Relaxed structures from a DFT study of C on O's site next to interstitial Cu in HfO2 (P21/c)

They can include metastable forms and reference structures, such as a clean host or a free molecule. Learned potentials proposed many of the starting structures, and made any amorphous part.

A periodic cell (CCuHf48O95, net moment 1 μB), relaxed in HSE06:
145
Lattice="-4.2463 10.3485 -5.2284 4.2463 10.3485 5.2284 11.134 -5.1742 -5.2284" pbc="T T T"
Hf 7.735 7.581 -8.902
Cu 8.266 4.804 -8.497
O 6.1 6.542 -7.932
C 6.799 3.938 -7.713
O 6.681 9.119 -7.733
O 8.532 1.688 -7.085
O 3.37 6.913 -7.023
O 8.492 6.909 -7.019
Hf -0.011 7.966 -6.771
Hf 5.132 2.84 -6.748
Hf 5.095 7.998 -6.746
Hf 7.333 0.212 -6.323
Hf 2.216 5.39 -6.311
Hf 2.235 10.574 -6.341
Hf 7.335 10.574 -6.312
Hf 7.257 5.467 -6.2
O 9.05 -0.886 -6.024
O 3.92 4.303 -5.997
O 9.052 4.31 -6.016
O -1.159 9.497 -6.049
O 3.934 9.511 -6.024
O 9.042 9.459 -6.027
O 10.886 1.338 -5.351
O 10.88 11.64 -5.361
O 0.663 11.673 -5.353
O 10.94 -3.854 -5.336
O 5.78 1.345 -5.346
O 0.635 6.502 -5.343
O 10.889 6.499 -5.344
O 5.709 6.554 -5.273
O 5.768 11.69 -5.341
O 1.172 9.001 -5.137
O 6.247 9.035 -5.107
O 6.221 3.87 -5.037
O 8.089 0.903 -4.451
O 2.935 6.036 -4.411
O 2.945 11.221 -4.424
O 8.092 11.233 -4.438
O -2.087 11.266 -4.442
O 8.079 6.068 -4.346
Hf -0.313 10.129 -4.194
Hf 9.797 15.319 -4.151
Hf 9.784 -0.199 -4.143
Hf 4.65 4.96 -4.1
Hf 9.798 4.961 -4.14
Hf 4.668 10.144 -4.137
Hf 9.783 10.099 -4.146
Hf 11.965 12.612 -3.754
Hf 6.9 2.384 -3.698
Hf 12.021 2.377 -3.705
Hf 1.779 7.533 -3.692
Hf 12.029 7.541 -3.697
Hf 6.876 7.57 -3.657
Hf 1.788 12.732 -3.692
Hf 6.912 12.723 -3.696
O -1.528 8.541 -3.519
O 8.583 -1.66 -3.394
O 3.477 3.464 -3.389
O 8.618 3.47 -3.406
O 3.498 8.628 -3.414
O 8.602 8.639 -3.392
O -1.657 13.816 -3.403
O 3.499 13.806 -3.417
O 8.591 13.852 -3.402
O 5.331 1.267 -2.734
O 10.448 1.271 -2.732
O 0.208 6.416 -2.724
O 5.318 6.429 -2.691
O 10.459 6.427 -2.719
O 10.439 11.533 -2.738
O 0.211 11.597 -2.736
O 5.324 11.609 -2.731
O 5.325 16.784 -2.731
O 5.799 -1.243 -2.51
O 0.681 3.907 -2.491
O 5.792 3.92 -2.466
O 10.939 3.922 -2.504
O 0.693 9.092 -2.507
O 5.801 9.102 -2.494
O 10.942 9.061 -2.499
O 0.669 14.258 -2.501
O 5.805 14.274 -2.499
O 2.521 1.705 -1.816
O 7.651 1.723 -1.818
O 12.767 1.711 -1.822
O 2.517 6.882 -1.806
O 7.623 6.911 -1.77
O 12.786 6.87 -1.818
O 2.519 12.062 -1.811
O 7.642 12.059 -1.831
O 2.508 17.242 -1.809
Hf -0.895 2.799 -1.525
Hf 4.231 2.806 -1.519
Hf 9.368 2.813 -1.526
Hf -0.906 7.97 -1.529
Hf 4.233 7.975 -1.518
Hf 9.362 7.973 -1.516
Hf -0.903 13.145 -1.527
Hf 4.245 13.142 -1.53
Hf 1.343 0.201 -1.134
Hf 1.328 5.388 -1.085
Hf 6.457 5.389 -1.068
Hf 11.588 5.39 -1.084
Hf 1.331 10.565 -1.084
Hf 6.474 10.574 -1.09
Hf 1.345 15.714 -1.1
O 3.042 4.294 -0.79
O 8.178 4.304 -0.796
O 13.303 4.294 -0.794
O 3.047 9.474 -0.804
O 8.186 9.485 -0.799
O 3.064 14.636 -0.817
O 4.881 6.503 -0.099
O 10.013 6.507 -0.109
O 4.891 11.675 -0.114
O 0.257 19.314 0.016
O 0.222 3.847 0.121
O 5.353 3.839 0.128
O 10.496 3.852 0.112
O 0.242 9.015 0.106
O 5.366 9.012 0.102
O 10.492 9.023 0.112
O 0.232 14.172 0.107
O 5.37 14.183 0.115
O 2.065 6.049 0.799
O 7.196 6.032 0.82
O 12.336 6.079 0.793
O 2.076 11.22 0.795
O 7.205 11.23 0.8
O 2.077 16.321 0.782
Hf 3.781 4.957 1.092
Hf 8.927 4.961 1.089
Hf 3.796 10.133 1.071
Hf 8.923 10.142 1.083
Hf 3.803 15.295 1.083
Hf 6.02 7.545 1.52
Hf 11.145 7.558 1.532
Hf 6.017 12.719 1.528
O 2.61 8.638 1.808
O 7.742 8.63 1.801
O 2.623 13.792 1.815
O 4.448 6.427 2.498
O 4.453 11.597 2.498
O 4.937 9.097 2.69
Hf 3.354 7.968 3.677

A periodic cell (CCuHf48O95, charge -1), relaxed in HSE06:
145
Lattice="-4.2463 10.3485 -5.2284 4.2463 10.3485 5.2284 11.134 -5.1742 -5.2284" pbc="T T T"
Hf 7.736 7.573 -8.904
Cu 8.264 4.845 -8.549
O 6.097 6.589 -7.956
C 6.75 3.947 -7.759
O 6.685 9.133 -7.734
O 8.579 1.636 -7.089
O 3.367 6.919 -7.019
O 8.499 6.889 -7.03
Hf 5.176 2.875 -6.809
Hf -0.01 7.968 -6.773
Hf 5.105 7.992 -6.746
Hf 7.336 0.214 -6.32
Hf 2.221 5.386 -6.313
Hf 2.237 10.574 -6.341
Hf 7.337 10.577 -6.314
Hf 7.252 5.397 -6.24
O -1.156 9.498 -6.051
O 9.043 -0.907 -6.007
O 3.914 4.306 -5.996
O 9.073 4.299 -6.012
O 3.933 9.509 -6.021
O 9.039 9.455 -6.024
O 0.668 11.675 -5.356
O 10.95 -3.848 -5.348
O 5.792 1.35 -5.346
O 10.895 1.337 -5.35
O 0.632 6.505 -5.345
O 5.714 6.538 -5.29
O 10.893 6.499 -5.342
O 5.763 11.683 -5.347
O 10.869 11.654 -5.346
O 1.171 9.003 -5.135
O 6.248 9.026 -5.111
O 6.214 3.877 -5.027
O 8.098 0.911 -4.452
O -2.058 11.303 -4.47
O 2.932 6.041 -4.414
O 8.082 6.055 -4.357
O 2.946 11.223 -4.422
O 8.088 11.228 -4.441
Hf -0.32 10.128 -4.193
Hf 9.787 -0.201 -4.138
Hf 4.648 4.96 -4.112
Hf 9.797 4.96 -4.14
Hf 4.671 10.14 -4.139
Hf 9.786 10.103 -4.144
Hf 9.828 15.3 -4.112
Hf 6.894 2.383 -3.707
Hf 12.025 2.379 -3.704
Hf 1.778 7.532 -3.694
Hf 12.028 7.538 -3.694
Hf 6.885 7.552 -3.679
Hf 1.784 12.732 -3.691
Hf 6.904 12.718 -3.691
Hf 11.946 12.657 -3.701
O -1.529 8.545 -3.511
O 8.574 -1.645 -3.383
O 3.471 3.472 -3.387
O 8.615 3.471 -3.405
O 3.497 8.629 -3.415
O 8.607 8.632 -3.398
O -1.66 13.829 -3.393
O 3.489 13.811 -3.416
O 8.521 13.87 -3.411
O 5.329 1.271 -2.738
O 10.448 1.278 -2.733
O 0.22 6.415 -2.726
O 5.32 6.431 -2.701
O 10.463 6.426 -2.719
O 10.434 11.524 -2.727
O 0.212 11.596 -2.736
O 5.305 11.607 -2.729
O 5.324 16.786 -2.735
O 5.793 -1.236 -2.508
O 0.679 3.906 -2.488
O 5.788 3.92 -2.463
O 10.938 3.92 -2.5
O 0.699 9.092 -2.506
O 5.806 9.101 -2.502
O 10.944 9.057 -2.496
O 0.668 14.259 -2.495
O 5.787 14.275 -2.496
O 2.527 1.703 -1.833
O 7.649 1.72 -1.822
O 12.774 1.703 -1.828
O 2.524 6.88 -1.809
O 7.624 6.904 -1.781
O 12.793 6.859 -1.822
O 7.642 12.046 -1.843
O 2.515 12.063 -1.81
O 2.511 17.242 -1.815
Hf -0.892 2.798 -1.521
Hf 4.229 2.805 -1.521
Hf 9.365 2.814 -1.528
Hf -0.903 7.967 -1.531
Hf 4.24 7.978 -1.525
Hf 9.363 7.969 -1.519
Hf -0.912 13.142 -1.527
Hf 4.239 13.147 -1.528
Hf 1.341 0.203 -1.139
Hf 1.331 5.388 -1.085
Hf 6.455 5.39 -1.073
Hf 11.603 5.384 -1.065
Hf 1.33 10.563 -1.084
Hf 6.481 10.581 -1.101
Hf 1.337 15.73 -1.083
O 3.04 4.289 -0.784
O 8.166 4.299 -0.796
O 13.295 4.27 -0.787
O 3.05 9.474 -0.808
O 8.186 9.479 -0.801
O 3.053 14.637 -0.814
O 4.881 6.503 -0.103
O 10.002 6.505 -0.113
O 4.893 11.677 -0.118
O 0.283 19.324 -0.014
O 5.351 3.84 0.132
O 10.476 3.847 0.108
O 0.226 3.852 0.122
O 0.255 9.015 0.111
O 5.367 9.009 0.095
O 10.492 9.02 0.112
O 0.228 14.173 0.112
O 5.36 14.187 0.116
O 7.196 6.036 0.814
O 2.073 6.056 0.796
O 12.32 6.081 0.802
O 2.082 11.224 0.791
O 7.206 11.231 0.793
O 2.07 16.332 0.782
Hf 3.783 4.957 1.099
Hf 8.925 4.962 1.087
Hf 3.8 10.132 1.065
Hf 8.926 10.148 1.075
Hf 3.787 15.305 1.083
Hf 6.021 7.547 1.518
Hf 11.151 7.554 1.531
Hf 6.018 12.723 1.522
O 2.612 8.643 1.808
O 7.741 8.634 1.797
O 2.618 13.795 1.821
O 4.45 6.429 2.5
O 4.455 11.597 2.49
O 4.941 9.1 2.675
Hf 3.358 7.976 3.683

A periodic cell (CCuHf48O95, net moment 1 μB), relaxed in DD-r2SCAN (22% exact exchange):
145
Lattice="-4.2408 10.328 -5.2028 4.2408 10.328 5.2028 11.0645 -5.164 -5.2028" pbc="T T T"
Hf 7.674 7.567 -8.862
Cu 8.209 4.789 -8.45
O 6.046 6.525 -7.891
C 6.744 3.927 -7.675
O 6.632 9.102 -7.701
O 8.461 1.7 -7.036
O 3.32 6.917 -6.972
O 8.421 6.91 -6.973
Hf 5.085 2.827 -6.715
Hf -0.029 7.946 -6.738
Hf 5.051 7.98 -6.713
Hf 7.278 0.207 -6.294
Hf 2.184 5.374 -6.282
Hf 2.205 10.55 -6.313
Hf 7.28 10.549 -6.283
Hf 7.201 5.455 -6.172
O 9.002 -0.867 -6.013
O 3.894 4.311 -5.983
O 9.002 4.319 -6.003
O -1.158 9.495 -6.038
O 3.914 9.514 -6.015
O 8.995 9.459 -6.016
O 10.867 -3.846 -5.306
O 5.731 1.342 -5.316
O 10.812 1.337 -5.321
O 0.61 6.491 -5.313
O 10.814 6.489 -5.314
O 10.806 11.62 -5.331
O 0.642 11.653 -5.325
O 5.717 11.668 -5.31
O 5.659 6.542 -5.245
O 1.157 8.981 -5.119
O 6.208 9.013 -5.087
O 6.18 3.858 -5.018
O 8.023 0.881 -4.412
O 2.892 6.002 -4.372
O -2.091 11.236 -4.415
O 2.902 11.174 -4.383
O 8.025 11.19 -4.4
O 8.012 6.036 -4.308
Hf -0.32 10.112 -4.176
Hf 9.727 -0.196 -4.123
Hf 4.616 4.952 -4.081
Hf 9.739 4.954 -4.121
Hf 4.635 10.126 -4.117
Hf 9.726 10.082 -4.126
Hf 9.737 15.291 -4.128
Hf 6.854 2.382 -3.681
Hf 11.951 2.375 -3.689
Hf 1.759 7.52 -3.676
Hf 11.958 7.529 -3.682
Hf 11.898 12.589 -3.737
Hf 1.767 12.709 -3.677
Hf 6.864 12.7 -3.68
Hf 6.83 7.558 -3.641
O -1.525 8.515 -3.516
O 8.544 -1.677 -3.395
O 3.465 3.436 -3.392
O 8.581 3.443 -3.408
O 3.486 8.588 -3.418
O 8.564 8.6 -3.394
O -1.646 13.772 -3.404
O 3.488 13.755 -3.422
O 8.55 13.804 -3.405
O 5.291 1.262 -2.717
O 10.384 1.266 -2.714
O 0.192 6.402 -2.707
O 5.278 6.413 -2.675
O 10.394 6.412 -2.703
O 10.374 11.508 -2.72
O 0.196 11.572 -2.72
O 5.283 11.582 -2.713
O 5.285 16.747 -2.714
O 5.77 -1.239 -2.504
O 0.677 3.901 -2.486
O 5.763 3.913 -2.46
O 10.885 3.916 -2.498
O 10.887 9.044 -2.493
O 0.688 9.076 -2.503
O 5.77 9.085 -2.487
O 0.666 14.231 -2.496
O 5.775 14.247 -2.493
O 2.49 1.72 -1.795
O 7.593 1.741 -1.79
O 12.686 1.727 -1.797
O 2.484 6.889 -1.781
O 12.705 6.876 -1.794
O 2.486 12.06 -1.785
O 7.583 12.053 -1.807
O 2.476 17.229 -1.782
O 7.565 6.918 -1.744
Hf -0.892 2.789 -1.519
Hf 4.208 2.796 -1.513
Hf 9.319 2.804 -1.519
Hf -0.903 7.952 -1.523
Hf 4.208 7.956 -1.511
Hf 9.313 7.953 -1.509
Hf -0.9 13.116 -1.521
Hf 4.221 13.113 -1.524
Hf 1.334 0.199 -1.131
Hf 1.316 5.374 -1.081
Hf 6.422 5.375 -1.065
Hf 11.528 5.376 -1.08
Hf 1.32 10.541 -1.081
Hf 6.436 10.548 -1.086
Hf 1.334 15.679 -1.097
O 3.039 4.305 -0.806
O 8.151 4.317 -0.812
O 13.251 4.305 -0.808
O 3.045 9.476 -0.82
O 8.158 9.486 -0.814
O 3.063 14.63 -0.835
O 4.85 6.493 -0.095
O 9.958 6.496 -0.104
O 4.86 11.654 -0.11
O 0.264 19.276 0.017
O 0.229 3.836 0.114
O 5.334 3.83 0.121
O 10.452 3.841 0.105
O 0.247 8.994 0.098
O 5.346 8.992 0.097
O 10.448 9.001 0.105
O 0.239 14.142 0.099
O 5.35 14.152 0.108
O 2.044 6.018 0.811
O 7.148 5.998 0.834
O 12.265 6.048 0.805
O 2.053 11.176 0.808
O 7.158 11.186 0.812
O 2.055 16.267 0.795
Hf 3.768 4.951 1.086
Hf 8.888 4.953 1.083
Hf 3.781 10.115 1.066
Hf 8.884 10.124 1.076
Hf 3.79 15.267 1.077
Hf 5.994 7.533 1.511
Hf 11.094 7.546 1.523
Hf 5.991 12.697 1.518
O 2.618 8.6 1.781
O 7.724 8.592 1.773
O 2.631 13.743 1.786
O 4.428 6.411 2.489
O 4.432 11.571 2.489
O 4.926 9.08 2.672
Hf 3.35 7.95 3.66

A periodic cell (CCuHf48O95, charge -1), relaxed in DD-r2SCAN (22% exact exchange):
145
Lattice="-4.2408 10.328 -5.2028 4.2408 10.328 5.2028 11.0645 -5.164 -5.2028" pbc="T T T"
Hf 7.675 7.559 -8.862
Cu 8.205 4.828 -8.503
O 6.044 6.571 -7.914
C 6.695 3.938 -7.721
O 6.637 9.114 -7.701
O 8.51 1.646 -7.041
O 3.318 6.923 -6.966
O 8.43 6.889 -6.983
Hf 5.13 2.864 -6.772
Hf -0.027 7.948 -6.74
Hf 5.062 7.973 -6.711
Hf 7.282 0.209 -6.29
Hf 2.19 5.371 -6.283
Hf 2.208 10.549 -6.312
Hf 7.283 10.552 -6.284
Hf 7.197 5.383 -6.211
O 8.996 -0.89 -5.994
O 3.886 4.312 -5.981
O 9.023 4.307 -5.997
O -1.153 9.495 -6.039
O 3.914 9.512 -6.01
O 8.992 9.454 -6.011
O 10.879 -3.841 -5.317
O 5.743 1.347 -5.316
O 10.821 1.335 -5.319
O 0.608 6.494 -5.314
O 5.665 6.525 -5.26
O 10.82 6.488 -5.312
O 10.795 11.633 -5.317
O 0.648 11.655 -5.327
O 5.714 11.661 -5.315
O 1.158 8.982 -5.117
O 6.21 9.005 -5.091
O 6.172 3.866 -5.005
O 8.033 0.889 -4.413
O 2.89 6.006 -4.374
O 2.904 11.176 -4.381
O 8.022 11.184 -4.402
O -2.062 11.271 -4.442
O 8.016 6.022 -4.317
Hf -0.326 10.111 -4.174
Hf 9.731 -0.2 -4.118
Hf 4.615 4.952 -4.09
Hf 9.739 4.952 -4.119
Hf 4.638 10.122 -4.119
Hf 9.729 10.085 -4.124
Hf 9.77 15.272 -4.091
Hf 6.849 2.381 -3.689
Hf 11.955 2.376 -3.687
Hf 1.759 7.52 -3.678
Hf 6.84 7.539 -3.662
Hf 11.958 7.526 -3.678
Hf 11.879 12.634 -3.685
Hf 1.765 12.709 -3.675
Hf 6.857 12.695 -3.674
O -1.525 8.521 -3.506
O 8.535 -1.661 -3.382
O 3.459 3.444 -3.388
O 8.578 3.444 -3.405
O 3.486 8.589 -3.418
O 8.57 8.594 -3.399
O -1.647 13.785 -3.392
O 3.479 13.76 -3.42
O 8.483 13.821 -3.413
O 5.29 1.265 -2.72
O 10.384 1.272 -2.715
O 0.205 6.401 -2.709
O 5.281 6.415 -2.683
O 10.399 6.411 -2.701
O 10.37 11.499 -2.709
O 0.198 11.57 -2.719
O 5.265 11.579 -2.711
O 5.285 16.749 -2.716
O 5.765 -1.232 -2.502
O 0.676 3.901 -2.482
O 5.76 3.913 -2.456
O 10.885 3.914 -2.494
O 10.89 9.04 -2.489
O 0.695 9.075 -2.501
O 5.777 9.084 -2.495
O 0.666 14.232 -2.488
O 5.758 14.247 -2.489
O 2.497 1.718 -1.81
O 7.593 1.738 -1.794
O 12.694 1.718 -1.802
O 2.493 6.886 -1.783
O 7.568 6.91 -1.754
O 12.714 6.864 -1.797
O 7.585 12.04 -1.817
O 2.483 12.06 -1.783
O 2.481 17.228 -1.789
Hf -0.888 2.787 -1.514
Hf 4.207 2.796 -1.514
Hf 9.318 2.805 -1.52
Hf -0.9 7.948 -1.524
Hf 9.315 7.949 -1.511
Hf 4.217 7.958 -1.517
Hf -0.909 13.112 -1.52
Hf 4.216 13.117 -1.52
Hf 1.333 0.201 -1.136
Hf 1.321 5.374 -1.08
Hf 6.42 5.376 -1.069
Hf 11.543 5.37 -1.062
Hf 1.32 10.539 -1.08
Hf 6.445 10.555 -1.096
Hf 1.327 15.695 -1.08
O 3.038 4.3 -0.798
O 8.14 4.311 -0.811
O 13.244 4.281 -0.802
O 3.048 9.476 -0.824
O 8.159 9.479 -0.816
O 3.053 14.63 -0.83
O 4.851 6.492 -0.098
O 9.949 6.493 -0.108
O 4.863 11.656 -0.113
O 0.292 19.284 -0.014
O 0.233 3.841 0.116
O 5.333 3.831 0.126
O 10.432 3.836 0.103
O 0.262 8.995 0.104
O 5.348 8.989 0.09
O 10.448 8.998 0.106
O 0.236 14.143 0.105
O 5.34 14.157 0.11
O 2.053 6.024 0.808
O 7.149 6.002 0.828
O 12.25 6.049 0.815
O 2.061 11.18 0.804
O 7.16 11.188 0.806
O 2.049 16.28 0.794
Hf 3.771 4.95 1.094
Hf 8.887 4.954 1.082
Hf 3.787 10.114 1.06
Hf 8.889 10.13 1.068
Hf 3.774 15.278 1.078
Hf 5.996 7.535 1.509
Hf 11.1 7.541 1.523
Hf 5.993 12.7 1.513
O 2.62 8.604 1.78
O 7.724 8.596 1.77
O 2.627 13.747 1.793
O 4.431 6.414 2.492
O 4.436 11.572 2.482
O 4.931 9.084 2.657
Hf 3.356 7.957 3.666

A periodic cell (CCuHf48O95, net moment 1 μB), relaxed in r2SCAN:
145
Lattice="-4.2421 10.3633 -5.2226 4.2421 10.3633 5.2226 11.0983 -5.1817 -5.2226" pbc="T T T"
Hf 7.702 7.586 -8.894
Cu 8.227 4.796 -8.496
O 6.062 6.55 -7.923
C 6.775 3.942 -7.708
O 6.664 9.133 -7.728
O 8.494 1.704 -7.061
O 3.339 6.943 -6.994
O 8.451 6.942 -6.992
Hf -0.017 7.979 -6.762
Hf 5.116 2.846 -6.743
Hf 5.076 8.01 -6.735
Hf 7.303 0.212 -6.319
Hf 2.199 5.398 -6.308
Hf 2.218 10.591 -6.338
Hf 7.305 10.59 -6.308
Hf 7.23 5.475 -6.202
O -1.153 9.526 -6.061
O 9.031 -0.87 -6.037
O 3.912 4.327 -6.01
O 9.032 4.331 -6.024
O 3.931 9.547 -6.04
O 9.025 9.494 -6.043
O 10.834 11.659 -5.353
O 10.899 -3.859 -5.331
O 5.75 1.348 -5.339
O 10.842 1.342 -5.343
O 0.617 6.514 -5.335
O 10.844 6.511 -5.336
O 5.678 6.563 -5.268
O 0.647 11.694 -5.346
O 5.735 11.709 -5.332
O 1.173 9.01 -5.136
O 6.234 9.043 -5.105
O 6.208 3.87 -5.039
O 8.051 0.884 -4.427
O 2.908 6.022 -4.386
O 2.917 11.213 -4.397
O 8.052 11.227 -4.414
O -2.088 11.268 -4.424
O 8.039 6.053 -4.323
Hf -0.309 10.142 -4.188
Hf 9.758 -0.203 -4.136
Hf 4.637 4.963 -4.097
Hf 9.769 4.966 -4.133
Hf 9.755 10.11 -4.141
Hf 4.654 10.155 -4.131
Hf 9.767 15.341 -4.144
Hf 11.923 12.627 -3.751
Hf 6.874 2.384 -3.698
Hf 11.982 2.378 -3.704
Hf 1.768 7.54 -3.692
Hf 11.99 7.55 -3.697
Hf 6.85 7.577 -3.659
Hf 1.776 12.749 -3.692
Hf 6.885 12.738 -3.695
O -1.528 8.549 -3.528
O 8.567 -1.682 -3.409
O 3.477 3.447 -3.408
O 8.604 3.454 -3.422
O 3.498 8.618 -3.433
O 8.588 8.627 -3.411
O -1.644 13.815 -3.421
O 3.5 13.803 -3.437
O 8.573 13.852 -3.421
O 5.304 1.266 -2.73
O 10.408 1.269 -2.726
O 0.193 6.424 -2.72
O 5.291 6.434 -2.688
O 10.419 6.434 -2.714
O 10.396 11.548 -2.732
O 0.199 11.611 -2.73
O 5.296 11.622 -2.726
O 5.298 16.805 -2.726
O 5.79 -1.242 -2.511
O 0.687 3.916 -2.492
O 5.785 3.928 -2.469
O 10.917 3.93 -2.505
O 0.697 9.107 -2.508
O 5.792 9.117 -2.495
O 10.92 9.077 -2.5
O 0.676 14.281 -2.503
O 5.796 14.297 -2.5
O 2.501 1.727 -1.797
O 7.615 1.747 -1.795
O 12.718 1.734 -1.8
O 2.494 6.913 -1.785
O 12.74 6.9 -1.798
O 2.497 12.102 -1.789
O 7.607 12.096 -1.811
O 2.487 17.287 -1.788
O 7.588 6.941 -1.75
Hf -0.89 2.804 -1.523
Hf 4.222 2.811 -1.518
Hf 9.345 2.818 -1.522
Hf -0.9 7.983 -1.524
Hf 4.223 7.988 -1.516
Hf 9.338 7.985 -1.513
Hf -0.898 13.166 -1.524
Hf 4.235 13.163 -1.527
Hf 1.336 0.203 -1.14
Hf 1.32 5.397 -1.086
Hf 6.437 5.399 -1.071
Hf 11.554 5.4 -1.086
Hf 1.324 10.582 -1.086
Hf 6.453 10.591 -1.093
Hf 1.337 15.74 -1.102
O 3.046 4.321 -0.811
O 8.169 4.332 -0.817
O 13.28 4.32 -0.815
O 3.052 9.509 -0.826
O 8.177 9.519 -0.82
O 3.069 14.68 -0.839
O 4.858 6.515 -0.098
O 9.977 6.519 -0.107
O 4.869 11.695 -0.113
O 0.267 19.338 0.014
O 0.233 3.848 0.118
O 5.35 3.842 0.123
O 10.479 3.854 0.108
O 0.252 9.024 0.102
O 5.363 9.022 0.098
O 10.475 9.032 0.108
O 0.243 14.19 0.103
O 5.365 14.2 0.111
O 2.049 6.037 0.818
O 7.166 6.02 0.838
O 12.291 6.069 0.811
O 2.059 11.214 0.813
O 7.175 11.224 0.817
O 2.062 16.327 0.8
Hf 3.776 4.962 1.092
Hf 8.909 4.966 1.089
Hf 3.791 10.145 1.07
Hf 8.905 10.155 1.081
Hf 3.799 15.316 1.083
Hf 6.004 7.554 1.514
Hf 11.114 7.568 1.528
Hf 6.001 12.736 1.522
O 2.619 8.629 1.784
O 7.737 8.622 1.777
O 2.632 13.792 1.792
O 4.43 6.433 2.497
O 4.435 11.61 2.495
O 4.937 9.112 2.682
Hf 3.352 7.981 3.673

A periodic cell (CCuHf48O95, charge -1), relaxed in r2SCAN:
145
Lattice="-4.2421 10.3633 -5.2226 4.2421 10.3633 5.2226 11.0983 -5.1817 -5.2226" pbc="T T T"
Hf 7.703 7.576 -8.893
Cu 8.226 4.837 -8.551
O 6.059 6.593 -7.944
C 6.731 3.951 -7.751
O 6.668 9.145 -7.727
O 8.54 1.654 -7.064
O 3.336 6.949 -6.989
O 8.458 6.924 -6.998
Hf 5.158 2.88 -6.799
Hf -0.015 7.981 -6.763
Hf 5.086 8.004 -6.733
Hf 7.307 0.214 -6.315
Hf 2.204 5.395 -6.308
Hf 2.221 10.59 -6.336
Hf 7.307 10.593 -6.309
Hf 7.228 5.408 -6.24
O -1.149 9.527 -6.062
O 9.025 -0.892 -6.019
O 3.905 4.329 -6.008
O 9.052 4.32 -6.019
O 3.93 9.545 -6.035
O 9.023 9.491 -6.038
O 10.908 -3.854 -5.342
O 10.851 1.34 -5.34
O 5.762 1.353 -5.339
O 0.615 6.517 -5.336
O 5.683 6.547 -5.282
O 10.849 6.51 -5.333
O 0.653 11.695 -5.348
O 5.732 11.702 -5.337
O 10.824 11.673 -5.339
O 1.173 9.012 -5.133
O 6.236 9.035 -5.108
O 6.2 3.878 -5.027
O -2.059 11.304 -4.452
O 8.06 0.891 -4.427
O 2.906 6.026 -4.388
O 2.919 11.215 -4.394
O 8.049 11.222 -4.416
O 8.043 6.041 -4.332
Hf -0.316 10.141 -4.185
Hf 9.761 -0.207 -4.131
Hf 4.636 4.964 -4.106
Hf 9.77 4.964 -4.132
Hf 9.759 10.114 -4.138
Hf 4.657 10.152 -4.132
Hf 9.801 15.323 -4.109
Hf 6.869 2.385 -3.705
Hf 11.986 2.379 -3.702
Hf 1.768 7.54 -3.693
Hf 11.99 7.547 -3.693
Hf 6.86 7.559 -3.679
Hf 1.774 12.749 -3.69
Hf 6.879 12.734 -3.689
Hf 11.908 12.67 -3.701
O -1.528 8.55 -3.52
O 8.558 -1.667 -3.397
O 3.472 3.454 -3.404
O 8.602 3.454 -3.42
O 3.498 8.618 -3.433
O 8.594 8.622 -3.416
O -1.645 13.829 -3.409
O 3.492 13.807 -3.435
O 8.51 13.869 -3.429
O 5.303 1.27 -2.733
O 10.408 1.275 -2.727
O 0.206 6.422 -2.721
O 5.294 6.436 -2.696
O 10.424 6.433 -2.713
O 10.392 11.539 -2.721
O 0.2 11.61 -2.729
O 5.279 11.619 -2.723
O 5.297 16.806 -2.729
O 5.785 -1.235 -2.509
O 0.686 3.915 -2.489
O 5.782 3.927 -2.465
O 10.918 3.928 -2.501
O 0.703 9.106 -2.507
O 5.799 9.116 -2.503
O 10.923 9.073 -2.497
O 0.676 14.283 -2.496
O 5.78 14.297 -2.497
O 2.507 1.725 -1.812
O 7.614 1.744 -1.798
O 12.726 1.725 -1.806
O 2.503 6.91 -1.786
O 7.59 6.934 -1.759
O 12.747 6.889 -1.8
O 2.494 12.102 -1.787
O 7.608 12.083 -1.821
O 2.491 17.287 -1.794
Hf -0.886 2.803 -1.518
Hf 4.222 2.811 -1.518
Hf 9.343 2.819 -1.524
Hf -0.897 7.979 -1.526
Hf 4.232 7.99 -1.522
Hf 9.341 7.981 -1.515
Hf -0.906 13.163 -1.523
Hf 4.231 13.167 -1.525
Hf 1.335 0.205 -1.145
Hf 1.324 5.397 -1.085
Hf 6.435 5.399 -1.074
Hf 11.569 5.393 -1.068
Hf 1.323 10.58 -1.085
Hf 6.461 10.597 -1.103
Hf 1.331 15.754 -1.085
O 3.045 4.315 -0.804
O 8.158 4.326 -0.816
O 13.274 4.296 -0.809
O 3.055 9.509 -0.83
O 8.178 9.512 -0.822
O 3.06 14.681 -0.836
O 4.859 6.515 -0.101
O 9.967 6.517 -0.11
O 4.872 11.696 -0.116
O 0.295 19.347 -0.015
O 5.349 3.843 0.128
O 10.46 3.849 0.105
O 0.237 3.851 0.12
O 0.266 9.024 0.107
O 5.364 9.018 0.091
O 10.476 9.029 0.109
O 0.24 14.191 0.108
O 5.357 14.204 0.113
O 2.057 6.043 0.815
O 7.167 6.023 0.833
O 12.277 6.069 0.821
O 2.066 11.218 0.81
O 7.177 11.226 0.811
O 2.055 16.335 0.8
Hf 3.779 4.961 1.1
Hf 8.908 4.967 1.087
Hf 3.796 10.143 1.064
Hf 8.909 10.16 1.074
Hf 3.784 15.325 1.084
Hf 6.006 7.555 1.513
Hf 11.121 7.562 1.528
Hf 6.003 12.739 1.517
O 2.622 8.632 1.784
O 7.737 8.626 1.774
O 2.628 13.794 1.797
O 4.433 6.435 2.499
O 4.439 11.611 2.488
O 4.942 9.115 2.668
Hf 3.358 7.988 3.679
